Relaxed point defects in Mo3C2 (R-3c)

Each is one defect in a periodic cell, named by the atoms that it adds and removes. Nearby atoms may have rearranged, and its site needn't be the most stable one. Unless it was free, the lattice is the bulk crystal's, which may come from another functional.

One interstitial F atom (C32FMo48), relaxed in PBEsol with the lattice free:
81
Lattice="5.1401 8.903 0 0 -17.806 -0.0001 0 -29.6766 -10.0951" pbc="T T T"
C 2.614 -40.055 -10.023
C 5.128 -35.658 -10.023
C 0 -35.614 -10.012
C 2.539 -31.13 -10.023
Mo 0.848 -40.098 -8.838
Mo 0.905 -37.1 -8.849
Mo 3.413 -35.687 -8.844
Mo 0.835 -34.088 -8.849
Mo 3.459 -32.639 -8.838
Mo 3.371 -29.631 -8.844
Mo 3.401 -26.752 -8.849
Mo 0.834 -25.203 -8.838
Mo 3.497 -23.719 -8.844
Mo 0.921 -31.298 -8.672
Mo 0.942 -28.072 -8.672
Mo 3.278 -20.764 -8.672
C 2.578 -34.146 -7.683
C 5.123 -29.678 -7.683
C 2.58 -25.213 -7.683
C 0 -29.679 -7.649
C 0 -23.744 -7.499
C 2.606 -28.177 -7.447
C 5.138 -23.784 -7.447
C 2.537 -19.27 -7.447
Mo 1.762 -32.694 -6.308
Mo 1.686 -29.687 -6.303
Mo 4.315 -28.248 -6.293
Mo 1.731 -26.646 -6.308
Mo 4.223 -25.228 -6.293
Mo 1.739 -23.789 -6.331
Mo 4.29 -22.232 -6.303
Mo 1.649 -20.794 -6.308
Mo 4.305 -19.312 -6.303
Mo 1.744 -17.755 -6.293
Mo 4.232 -16.324 -6.331
Mo 4.31 -13.312 -6.331
C 0.006 -26.69 -5.156
C 2.549 -22.266 -5.156
C 0 -17.808 -5.156
C 2.586 -13.372 -5.156
C 0 -29.679 -4.948
C 2.554 -25.212 -4.948
C 2.592 -16.318 -4.948
C 5.135 -11.895 -4.948
Mo 0.83 -25.272 -3.773
Mo 0.909 -22.261 -3.773
Mo 3.397 -20.829 -3.811
Mo 0.836 -19.272 -3.801
Mo 3.492 -17.79 -3.796
Mo 0.85 -16.352 -3.801
Mo 3.402 -14.795 -3.773
Mo 0.918 -13.357 -3.811
Mo 3.41 -11.938 -3.796
Mo 0.826 -10.336 -3.811
Mo 3.455 -8.897 -3.801
Mo 3.379 -5.89 -3.796
C 2.604 -19.314 -2.657
C 0.003 -14.8 -2.657
C 2.534 -10.407 -2.657
C 0 -23.744 -2.605
C 0 -17.808 -2.455
C 2.561 -13.371 -2.421
C 0.018 -8.906 -2.421
C 2.563 -4.438 -2.421
Mo 1.863 -17.821 -1.432
Mo 4.199 -10.512 -1.432
Mo 4.22 -7.286 -1.432
Mo 1.644 -14.865 -1.26
Mo 4.307 -13.381 -1.266
Mo 1.74 -11.833 -1.255
Mo 1.77 -8.954 -1.26
Mo 1.681 -5.946 -1.266
Mo 4.306 -4.496 -1.255
Mo 1.727 -2.897 -1.26
Mo 4.236 -1.484 -1.255
Mo 4.293 1.514 -1.266
C 0 -11.873 -0.092
C 2.601 -7.454 -0.082
C 0.013 -2.927 -0.081
C 2.527 1.471 -0.081
F 0 -17.808 -0.005
